Relaxed structures from a DFT study of an N dangling bond (backed by two Si) near the interface of SiO2 on Si3N4 (model 2)

They can include metastable forms and reference structures, such as a clean host or a free molecule. Learned potentials proposed many of the starting structures, and made any amorphous part.

A periodic cell (H16N81O72Si94, net moment 1 μB), relaxed in HSE06:
263
Lattice="11.3 0 0 0 11.3 0 -0.2279 0.9257 25.4412" pbc="T T T"
Si 1.523 0.663 0.145
O 9.864 2.141 0.11
O 3.103 3.406 0.14
O 10.499 9.262 0.127
H 6.346 5.021 0.315
H 2.439 9.192 0.685
N 7.232 5.174 0.777
O 10.669 6.542 0.83
Si 8.713 1.282 0.898
N 2.082 5.835 0.873
O 2.918 0.941 0.97
N 0.341 0.16 1.25
H 2.528 6.685 1.204
N 6.922 8.255 1.177
Si 0.239 9.71 1.295
N 7.345 2.343 1.355
Si 3.097 2.477 1.475
N 1.845 9.103 1.5
N 9.585 4.226 1.566
Si 7.341 6.629 1.654
Si 7.885 3.944 1.8
H 5.657 0.438 1.91
N 1.575 2.998 2.221
Si 1.721 4.808 2.207
Si 10.189 5.737 2.176
Si 6.013 1.782 2.399
N 9.22 0.84 2.506
N 4.494 2.737 2.483
N 5.885 6.67 2.562
Si 5.893 8.378 2.552
H 5.126 6.017 2.668
Si 10.807 0.193 2.771
N 8.731 6.511 2.754
N 10.815 9.772 2.835
N 4.323 8.897 2.934
N 0.366 5.545 3.045
Si 2.687 9.316 3.009
H 10.117 9.145 3.199
H 2.703 0.378 3.269
N 7.49 4.255 3.491
N 2.762 4.883 3.571
N 2.832 10.855 3.828
Si 1.109 2.448 3.891
Si 3.796 3.519 3.933
Si 8.461 1.231 4.002
N 6.795 1.738 3.971
N 0.277 0.943 4.114
N 6.476 8.93 4.111
Si 8.164 5.666 4.173
N 1.961 8.289 4.186
H 1.003 8.6 4.33
Si 1.22 5.074 4.488
N 2.667 2.406 4.595
Si 4.809 8.791 4.615
Si 6.713 3.332 4.723
N 0.351 3.633 4.907
N 9.182 2.443 5.055
N 5.054 3.754 5.067
N 9.568 5.456 5.198
N 7.023 6.422 5.227
N 4.248 7.21 5.194
N 8.847 11.266 5.186
Si 7.319 8.125 5.345
Si 2.589 7.424 5.502
N 8.999 8.239 5.532
Si 3.345 11.14 5.462
Si 10.076 3.835 5.616
Si 0.418 0.271 5.776
N 1.761 5.916 5.804
N 4.251 9.781 5.866
N 11.2 9.905 5.928
Si 9.457 9.847 5.958
Si 5.534 6.7 6.143
N 4.274 1.107 6.215
Si 2.842 2.031 6.245
N 1.971 0.505 6.342
Si 9.21 1.264 6.294
N 7.355 3.799 6.27
Si 9.566 6.779 6.377
N 6.242 8.225 6.707
Si 4.868 3.855 6.821
N 10.767 1.159 6.922
N 2.06 8.03 7.061
Si 0.514 8.802 7.139
N 3.193 3.475 7.16
N 11.015 7.207 7.153
Si 5.325 9.579 7.233
N 5.466 5.457 7.3
Si 1.266 6.458 7.324
N 10.168 3.806 7.422
Si 7.211 5.177 7.357
N 8.794 10.041 7.526
N 6.137 11.061 7.505
N 8.205 1.443 7.647
Si 5.032 1.067 7.729
Si 7.302 2.853 7.74
N 8.584 6.173 7.65
N 5.632 2.649 7.83
Si 10.836 2.37 8.136
Si 7.697 11.169 8.136
H 9.122 9.381 8.219
N 1.131 2.647 8.629
Si 2.366 3.797 8.61
Si 9.275 4.836 8.573
N 0.106 9.511 8.608
H 11.173 10.493 8.576
N 1.823 5.48 8.665
N 4.63 9.36 8.743
N 7.707 4.147 8.75
H 4.156 8.472 8.947
N 4.268 0.799 9.29
H 7.717 11.012 9.561
N 10.372 1.909 9.828
N 10.092 5.245 10.02
Si 4.504 10.523 9.961
N 3.22 3.423 10.134
Si 2.211 6.404 10.059
N 3.698 7.273 10.057
Si 0.731 2.166 10.24
Si 0.025 8.823 10.158
H 4.574 6.833 10.299
N 1.363 7.834 10.413
Si 3.572 1.768 10.522
N 9.761 8.115 10.601
H 7.071 8.418 10.594
N 1.952 1.148 10.8
N 3.084 10.071 10.932
Si 9.641 6.51 11.067
Si 2.895 8.401 11.108
N 7.859 1.568 11.241
N 0.232 10.177 11.151
N 5.762 10.715 11.156
N 0.72 3.523 11.251
Si 9.515 1.986 11.376
H 7.254 2.367 11.387
Si 8.275 8.661 11.385
N 8.608 10.333 11.44
Si 2.301 3.978 11.515
Si 10.709 4.507 11.51
N 2.259 5.624 11.587
O 8.064 6.32 11.609
Si 1.718 10.959 11.551
Si 7.293 11.351 11.742
Si 10.15 10.633 12.016
N 4.419 1.61 12.104
N 9.532 3.5 12.19
N 10.727 6.037 12.343
N 10.454 0.98 12.415
O 4.649 5.376 12.416
Si 5.108 11.37 12.594
N 3.247 7.873 12.693
Si 3.27 6.193 12.838
O 7.053 3.945 12.938
O 2.691 3.394 12.958
N 8.178 8.253 13.101
Si 7.818 6.581 13.259
N 1.564 11.213 13.294
Si 5.745 4.763 13.427
H 3.599 8.52 13.378
N 6.639 11.399 13.386
Si 3.934 2.544 13.495
Si 8.585 3.901 13.539
O 4.074 10.517 13.476
N 10.309 10.146 13.656
Si -0.045 11.574 13.813
O 6.384 6.187 13.941
N 8.883 5.501 14.117
Si 10.416 6.285 14.058
O 4.961 3.581 14.23
Si 9.186 9.053 14.268
Si 2.907 11.284 14.31
O 2.895 5.771 14.357
O 3.462 1.487 14.612
O 8.765 2.814 14.733
O 10.096 7.757 14.722
O 0.329 5.703 14.945
Si 6.935 11.005 15.038
O 8.177 9.93 15.237
O 0.067 0.894 15.271
Si 1.825 5.568 15.55
O 5.618 10.324 15.714
O 2.893 10.547 15.738
O 7.156 1.096 15.877
Si 8.283 2.22 16.171
O 1.885 4.076 16.174
Si 4.259 10.153 16.556
O 2.187 6.67 16.677
Si 10.97 0.878 16.844
O 9.431 1.354 16.934
O 4.047 8.607 16.937
O 7.822 3.517 17.058
O 3.041 2.046 17.354
Si 1.788 3.048 17.415
O 9.001 5.97 17.416
O 0.482 2.107 17.474
O 10.661 8.09 17.54
O 0.048 10.716 17.478
Si 2.957 7.676 17.683
O 4.331 11.082 17.87
Si 7.891 4.883 17.951
O 6.4 5.552 18.071
Si 0.238 9.275 18.245
Si 10.092 6.777 18.319
O 1.789 8.683 18.313
Si 3.761 1.15 18.478
O 3.94 6.775 18.654
O 1.775 3.88 18.79
O 0.076 5.881 18.77
O 4.96 2.06 19.057
Si 5.25 5.941 19.178
O 8.476 4.557 19.418
O 2.722 0.815 19.692
Si 0.822 4.787 19.716
O 9.386 7.313 19.681
O 10.851 9.479 19.723
O 4.682 4.564 19.82
O 8.764 2.121 20.117
Si 4.944 3.066 20.323
O 10.915 3.871 20.336
Si 9.312 3.645 20.445
O 6.004 6.729 20.387
Si 9.865 8.531 20.631
O 1.87 5.442 20.767
O 6.43 11.767 20.795
Si 7.471 1.696 21.004
O 6.418 2.957 21.002
Si 2.939 1.146 21.267
O 3.73 2.588 21.317
O 8.524 9.19 21.259
O 10.78 7.97 21.843
O 8.885 4.024 21.949
O 3.977 11.352 21.882
Si 5.904 6.51 21.998
O 1.521 1.101 22.056
Si 2.653 6.042 22.075
Si 5.565 11.331 22.136
O 4.277 6.26 22.209
O 2.098 7.553 22.177
O 8.161 1.331 22.429
O 6.105 9.866 22.409
O 6.622 5.21 22.608
Si 7.521 9.115 22.553
O 1.11 9.926 22.578
O 6.87 7.629 22.715
Si 0.807 8.356 22.676
Si 0.783 11.401 23.127
Si 7.91 4.436 23.173
O 2.139 5.059 23.252
O 10.477 11.539 23.393
O 5.876 0.953 23.454
O 8.394 9.816 23.749
Si 7.34 1.579 23.806
O 7.242 3.176 23.951
O 8.882 5.188 24.225
O 0.566 7.975 24.212
Si 9.342 10.951 24.463
O 1.048 2.841 24.565
Si 1.562 4.386 24.592
O 1.508 11.623 24.572
N 8.255 0.915 25.116
N 0.149 5.263 25.084
Si 9.859 4.667 25.433
Si 0.416 6.944 25.412

A periodic cell (H16N81O72Si94, charge -1), relaxed in HSE06:
263
Lattice="11.3 0 0 0 11.3 0 -0.2279 0.9257 25.4412" pbc="T T T"
Si 10.092 3.747 -0.001
Si 1.541 0.651 0.139
O 9.879 2.145 0.082
O 3.113 3.374 0.106
O 10.547 9.247 0.119
H 2.48 9.167 0.678
N 7.163 5.286 0.817
N 2.117 5.786 0.843
O 10.713 6.528 0.82
Si 8.723 1.304 0.887
O 2.935 0.933 0.958
H 2.645 6.606 1.118
N 0.364 0.141 1.24
N 7.369 2.386 1.319
N 6.973 8.355 1.266
Si 0.282 9.69 1.303
Si 3.112 2.473 1.462
N 1.898 9.09 1.503
N 9.591 4.242 1.554
Si 7.431 6.781 1.624
H 5.689 0.469 1.841
Si 7.868 4.013 1.783
N 1.592 2.997 2.204
Si 1.757 4.805 2.21
Si 10.219 5.749 2.193
Si 6.034 1.807 2.355
N 9.236 0.841 2.482
N 4.5 2.733 2.471
N 8.837 6.578 2.742
Si 6.061 8.333 2.654
Si 10.814 0.177 2.754
N 10.825 9.754 2.825
N 0.409 5.548 3.031
H 5.58 5.957 2.993
N 6.362 6.593 3.018
N 4.402 8.739 2.966
Si 2.784 9.255 2.999
H 10.086 9.136 3.124
H 2.795 0.327 3.216
N 7.469 4.268 3.46
N 2.783 4.876 3.577
N 2.936 10.817 3.791
N 6.805 1.739 3.93
Si 1.11 2.447 3.878
Si 3.811 3.511 3.928
Si 8.468 1.235 3.975
Si 7.925 5.833 4.041
N 0.294 0.927 4.092
N 1.995 8.278 4.182
H 1.033 8.597 4.284
N 6.492 8.929 4.285
Si 1.232 5.064 4.483
N 2.67 2.399 4.582
Si 6.724 3.333 4.689
Si 4.82 8.747 4.658
N 0.336 3.635 4.881
N 9.188 2.446 5.018
N 5.06 3.734 5.069
N 9.487 5.479 5.132
N 8.862 11.275 5.163
N 4.245 7.192 5.271
Si 3.365 11.123 5.447
N 7.029 6.37 5.504
Si 2.583 7.416 5.516
Si 7.292 8.121 5.538
Si 10.029 3.886 5.553
N 8.977 8.238 5.577
Si 0.415 0.265 5.76
N 1.764 5.903 5.806
N 4.24 9.761 5.89
Si 9.447 9.85 5.94
N 11.191 9.901 5.92
N 4.279 1.094 6.218
Si 2.847 2.018 6.227
N 7.354 3.776 6.238
N 1.976 0.489 6.31
Si 9.214 1.283 6.265
Si 5.468 6.715 6.296
Si 9.572 6.747 6.332
Si 4.874 3.849 6.829
N 10.769 1.159 6.907
N 6.203 8.217 6.884
N 11.017 7.198 7.119
N 2.052 8.025 7.071
Si 0.499 8.791 7.126
N 3.19 3.454 7.16
Si 7.25 5.235 7.205
Si 1.252 6.45 7.315
Si 5.278 9.596 7.28
N 10.171 3.821 7.386
N 5.446 5.416 7.365
N 8.773 10.053 7.509
N 8.197 1.455 7.611
N 6.112 11.059 7.567
Si 5.021 1.078 7.74
Si 7.299 2.88 7.723
N 8.628 6.184 7.655
N 5.633 2.645 7.84
Si 10.826 2.39 8.101
Si 7.697 11.195 8.128
H 9.003 9.317 8.163
Si 9.264 4.839 8.55
H 11.08 10.466 8.539
N 1.116 2.657 8.628
Si 2.359 3.798 8.599
N 0.094 9.508 8.598
N 7.708 4.169 8.709
N 1.813 5.481 8.666
N 4.513 9.403 8.754
H 4.032 8.519 8.938
N 4.232 0.824 9.303
H 7.751 11.053 9.556
N 10.35 1.921 9.817
N 10.079 5.244 10.019
Si 4.452 10.551 9.972
N 3.195 3.435 10.142
Si 2.187 6.412 10.055
N 3.667 7.287 10.065
Si 0 8.83 10.147
Si 0.705 2.178 10.228
H 4.56 6.861 10.265
N 1.336 7.84 10.421
Si 3.54 1.785 10.528
N 9.735 8.12 10.605
H 7.04 8.416 10.6
N 1.92 1.162 10.81
N 3.049 10.085 10.961
Si 9.62 6.509 11.054
Si 2.865 8.411 11.115
N 0.199 10.184 11.148
N 7.836 1.573 11.239
N 5.728 10.728 11.158
H 7.226 2.374 11.339
N 0.694 3.524 11.259
Si 9.492 1.994 11.358
Si 8.248 8.659 11.384
N 8.573 10.332 11.449
Si 2.271 3.987 11.514
Si 10.684 4.511 11.503
N 2.233 5.633 11.589
O 8.043 6.32 11.611
Si 1.68 10.971 11.551
Si 7.263 11.358 11.732
Si 10.117 10.635 12.012
N 4.388 1.622 12.116
N 9.507 3.502 12.188
N 10.701 6.041 12.344
N 10.415 0.982 12.416
O 4.629 5.381 12.421
Si 5.081 11.383 12.597
N 3.222 7.879 12.699
Si 3.248 6.199 12.833
O 2.664 3.411 12.964
O 7.028 3.941 12.951
N 8.151 8.251 13.104
Si 7.798 6.578 13.257
N 1.532 11.22 13.299
Si 5.722 4.765 13.431
H 3.577 8.525 13.384
N 6.615 11.408 13.385
Si 3.902 2.555 13.5
Si 8.566 3.9 13.537
O 4.052 10.532 13.489
N 10.283 10.146 13.654
Si -0.079 11.579 13.808
O 6.365 6.187 13.946
N 8.862 5.499 14.121
Si 10.394 6.286 14.052
O 4.931 3.589 14.24
Si 9.162 9.052 14.263
Si 2.876 11.296 14.31
O 2.876 5.78 14.357
O 3.421 1.501 14.618
O 8.751 2.817 14.739
O 10.072 7.757 14.723
O 0.308 5.712 14.949
Si 6.916 11.009 15.031
O 8.155 9.933 15.237
O 0.034 0.893 15.271
Si 1.806 5.57 15.544
O 5.601 10.329 15.713
O 2.87 10.556 15.741
O 7.143 1.097 15.88
Si 8.269 2.22 16.173
O 1.866 4.073 16.165
Si 4.239 10.157 16.549
O 2.177 6.661 16.684
Si 10.953 0.876 16.844
O 9.416 1.356 16.945
O 4.032 8.608 16.926
O 7.811 3.515 17.067
O 3.034 2.042 17.343
Si 1.78 3.043 17.403
O 9.004 5.964 17.419
O 0.474 2.103 17.471
O 10.659 8.087 17.541
O 0.036 10.715 17.481
Si 2.951 7.673 17.68
O 4.319 11.079 17.868
Si 7.892 4.881 17.957
O 6.404 5.559 18.079
Si 0.233 9.273 18.246
Si 10.098 6.77 18.319
O 1.784 8.682 18.312
Si 3.755 1.151 18.471
O 3.944 6.778 18.651
O 1.781 3.874 18.778
O 0.084 5.875 18.76
O 4.956 2.064 19.042
Si 5.252 5.946 19.185
O 8.48 4.556 19.424
O 2.719 0.819 19.687
Si 0.833 4.783 19.708
O 9.399 7.3 19.686
O 10.849 9.472 19.725
O 4.691 4.564 19.82
O 8.773 2.118 20.105
Si 4.952 3.062 20.316
O 10.925 3.864 20.321
Si 9.322 3.638 20.443
O 6.003 6.741 20.391
Si 9.876 8.516 20.641
O 1.884 5.436 20.751
O 6.436 11.758 20.772
Si 7.48 1.683 20.991
O 6.431 2.948 20.981
Si 2.946 1.138 21.265
O 3.742 2.579 21.311
O 8.532 9.164 21.267
O 10.799 7.956 21.843
O 3.99 11.34 21.86
O 8.917 4.016 21.952
Si 5.909 6.505 22.004
O 1.53 1.09 22.051
Si 2.661 6.029 22.072
Si 5.579 11.314 22.119
O 4.286 6.244 22.206
O 2.115 7.546 22.152
O 8.174 1.313 22.408
O 6.117 9.846 22.378
O 6.641 5.197 22.576
Si 7.533 9.103 22.568
O 1.125 9.918 22.562
O 6.879 7.614 22.737
Si 0.831 8.348 22.674
Si 0.793 11.389 23.129
Si 7.914 4.411 23.16
O 2.138 5.039 23.231
O 5.896 0.927 23.435
O 10.488 11.52 23.39
Si 7.361 1.552 23.796
O 8.409 9.809 23.751
O 7.238 3.15 23.914
O 8.826 5.192 24.249
O 0.612 7.963 24.205
O 1.052 2.819 24.548
Si 9.361 10.937 24.486
Si 1.563 4.367 24.581
O 1.533 11.611 24.562
N 0.145 5.254 25.039
N 8.283 0.921 25.102
H 7.132 6.138 25.273
Si 0.446 6.924 25.404

A periodic cell (H16N81O72Si94, charge -1), relaxed in HSE06:
263
Lattice="11.3 0 0 0 11.3 0 -0.2279 0.9257 25.4412" pbc="T T T"
Si 1.526 0.665 0.145
O 9.865 2.156 0.1
O 3.117 3.387 0.124
O 10.52 9.265 0.117
H 6.283 5.087 0.438
H 2.44 9.176 0.685
N 7.231 5.219 0.768
O 10.704 6.557 0.839
Si 8.713 1.306 0.899
N 2.111 5.806 0.866
O 2.925 0.936 0.962
H 2.671 6.601 1.146
N 0.347 0.161 1.248
N 7.046 8.336 1.249
N 7.352 2.37 1.349
Si 0.244 9.708 1.302
Si 3.109 2.471 1.47
N 1.848 9.106 1.504
N 9.584 4.248 1.551
Si 7.314 6.715 1.653
Si 7.874 3.996 1.787
H 5.676 0.448 1.888
N 1.587 2.993 2.215
Si 1.736 4.806 2.214
Si 10.19 5.755 2.181
Si 6.027 1.789 2.384
N 9.228 0.857 2.501
N 4.5 2.731 2.48
Si 5.954 8.342 2.513
N 5.935 6.634 2.672
Si 10.805 0.192 2.764
N 8.762 6.511 2.769
N 10.794 9.769 2.831
N 4.353 8.894 2.923
N 0.378 5.535 3.041
Si 2.723 9.296 3
H 10.022 9.177 3.096
H 5.406 5.983 3.215
H 2.703 0.361 3.267
N 7.499 4.256 3.495
N 2.765 4.872 3.583
N 2.831 10.84 3.828
Si 1.117 2.444 3.886
Si 3.804 3.515 3.927
Si 8.465 1.234 3.996
N 6.8 1.736 3.963
N 0.282 0.938 4.108
Si 8.155 5.689 4.153
N 1.973 8.273 4.173
N 6.484 8.923 4.159
H 1.004 8.562 4.282
Si 1.224 5.069 4.486
N 2.676 2.395 4.588
Si 4.828 8.781 4.586
Si 6.719 3.332 4.708
N 0.358 3.626 4.909
N 9.193 2.441 5.052
N 5.058 3.746 5.066
N 9.569 5.455 5.202
N 4.256 7.206 5.209
N 8.857 11.268 5.182
N 7.048 6.39 5.32
Si 7.311 8.119 5.38
Si 2.597 7.422 5.495
Si 3.351 11.122 5.455
Si 10.078 3.84 5.606
N 8.997 8.235 5.555
Si 0.423 0.266 5.768
N 1.763 5.915 5.803
N 4.256 9.765 5.858
Si 9.458 9.843 5.948
N 11.201 9.904 5.929
N 4.28 1.094 6.212
Si 2.851 2.02 6.233
Si 5.523 6.709 6.18
N 1.977 0.498 6.339
Si 9.216 1.265 6.288
N 7.356 3.785 6.26
Si 9.574 6.775 6.374
Si 4.875 3.854 6.819
N 6.249 8.211 6.769
N 10.773 1.153 6.923
N 2.067 8.029 7.061
Si 0.52 8.802 7.132
N 3.196 3.462 7.158
N 11.022 7.209 7.156
Si 5.318 9.572 7.227
Si 7.229 5.199 7.29
N 5.463 5.444 7.313
Si 1.269 6.46 7.316
N 10.174 3.803 7.42
N 8.8 10.047 7.523
N 6.132 11.053 7.526
N 8.206 1.445 7.641
Si 5.034 1.065 7.723
Si 7.301 2.861 7.733
N 8.605 6.175 7.659
N 5.633 2.643 7.832
Si 10.837 2.369 8.126
Si 7.7 11.173 8.129
H 9.066 9.339 8.194
N 1.129 2.65 8.635
Si 2.368 3.795 8.6
Si 9.27 4.831 8.564
N 0.124 9.518 8.606
H 11.131 10.483 8.555
N 7.706 4.155 8.732
N 1.824 5.479 8.664
N 4.588 9.373 8.73
H 4.1 8.493 8.92
N 4.259 0.805 9.291
H 7.726 11.019 9.557
N 10.371 1.905 9.831
N 10.09 5.239 10.021
Si 4.489 10.527 9.95
N 3.214 3.425 10.136
Si 2.206 6.404 10.054
N 3.689 7.276 10.059
Si 0.024 8.826 10.148
Si 0.727 2.168 10.238
H 4.578 6.846 10.27
N 1.357 7.832 10.418
Si 3.565 1.77 10.517
N 9.758 8.115 10.6
H 7.066 8.415 10.592
N 1.946 1.151 10.806
N 3.077 10.073 10.94
Si 9.64 6.507 11.058
Si 2.889 8.402 11.107
N 7.856 1.565 11.241
N 0.225 10.175 11.154
N 5.752 10.713 11.15
N 0.714 3.518 11.262
Si 9.512 1.983 11.37
H 7.246 2.365 11.359
Si 8.272 8.656 11.38
N 8.6 10.328 11.445
Si 2.295 3.978 11.512
Si 10.703 4.504 11.506
Si 1.71 10.96 11.548
N 2.251 5.624 11.586
O 8.061 6.318 11.606
Si 7.284 11.347 11.73
Si 10.143 10.629 12.016
N 4.413 1.61 12.105
N 9.526 3.496 12.189
N 10.719 6.035 12.343
N 10.44 0.975 12.422
O 4.643 5.377 12.418
Si 5.1 11.368 12.587
N 3.239 7.873 12.694
Si 3.262 6.193 12.833
O 7.046 3.944 12.937
O 2.689 3.399 12.959
N 8.172 8.249 13.099
Si 7.814 6.577 13.254
N 1.556 11.214 13.296
Si 5.739 4.762 13.425
H 3.594 8.52 13.379
N 6.631 11.394 13.38
Si 3.929 2.545 13.492
Si 8.579 3.897 13.533
O 4.069 10.519 13.478
N 10.306 10.139 13.658
Si -0.054 11.571 13.812
O 6.38 6.186 13.94
N 8.876 5.496 14.116
Si 10.408 6.281 14.053
O 4.956 3.581 14.232
Si 9.179 9.049 14.264
Si 2.9 11.288 14.307
O 2.888 5.772 14.356
O 3.454 1.49 14.612
O 8.757 2.812 14.731
O 10.086 7.752 14.724
O 0.321 5.7 14.944
Si 6.926 11.003 15.03
O 8.168 9.928 15.234
O 0.056 0.888 15.273
Si 1.817 5.567 15.546
O 5.612 10.322 15.713
O 2.886 10.551 15.736
O 7.147 1.095 15.872
Si 8.272 2.22 16.168
O 1.879 4.074 16.173
Si 4.251 10.154 16.552
O 2.177 6.67 16.674
Si 10.958 0.877 16.845
O 9.419 1.352 16.933
O 4.036 8.607 16.929
O 7.813 3.519 17.053
O 3.023 2.034 17.35
Si 1.777 3.045 17.413
O 8.993 5.975 17.415
O 0.466 2.111 17.47
O 10.653 8.09 17.543
O 0.037 10.717 17.484
Si 2.948 7.676 17.68
Si 7.884 4.885 17.948
O 4.324 11.081 17.867
O 6.392 5.554 18.067
Si 10.086 6.775 18.324
O 1.781 8.684 18.31
Si 0.228 9.274 18.251
Si 3.75 1.146 18.478
O 3.933 6.777 18.647
O 1.769 3.877 18.787
O 0.072 5.876 18.763
O 4.947 2.064 19.045
Si 5.242 5.942 19.178
O 8.474 4.559 19.411
O 2.716 0.808 19.692
Si 0.817 4.785 19.716
O 9.388 7.308 19.689
O 10.844 9.474 19.728
O 4.668 4.564 19.807
O 8.751 2.123 20.105
Si 4.934 3.067 20.316
O 10.908 3.866 20.325
Si 9.303 3.643 20.443
O 5.994 6.733 20.381
Si 9.86 8.527 20.645
O 1.864 5.439 20.763
O 6.416 11.776 20.79
Si 7.46 1.702 21.002
O 6.409 2.964 20.984
Si 2.929 1.144 21.271
O 3.718 2.588 21.306
O 8.515 9.182 21.26
O 8.877 4.023 21.94
O 10.778 7.969 21.853
O 3.973 11.357 21.884
O 1.508 1.099 22.048
Si 5.9 6.514 21.998
Si 2.647 6.043 22.076
Si 5.563 11.338 22.141
O 4.272 6.258 22.199
O 2.094 7.557 22.155
O 8.155 1.341 22.42
O 6.102 9.872 22.401
O 6.626 5.212 22.585
Si 7.516 9.12 22.566
O 1.103 9.93 22.572
O 6.86 7.634 22.707
Si 0.811 8.359 22.683
Si 0.769 11.403 23.132
Si 7.91 4.446 23.175
O 2.135 5.061 23.25
O 5.878 0.965 23.448
O 10.467 11.54 23.393
O 8.397 9.828 23.739
Si 7.346 1.587 23.808
O 7.236 3.185 23.939
O 8.897 5.198 24.203
O 0.602 7.973 24.216
Si 9.334 10.951 24.485
O 1.048 2.842 24.562
Si 1.563 4.389 24.6
O 1.511 11.63 24.563
N 8.264 0.937 25.109
N 0.154 5.271 25.083
Si 9.859 4.684 25.433
Si 0.441 6.948 25.426
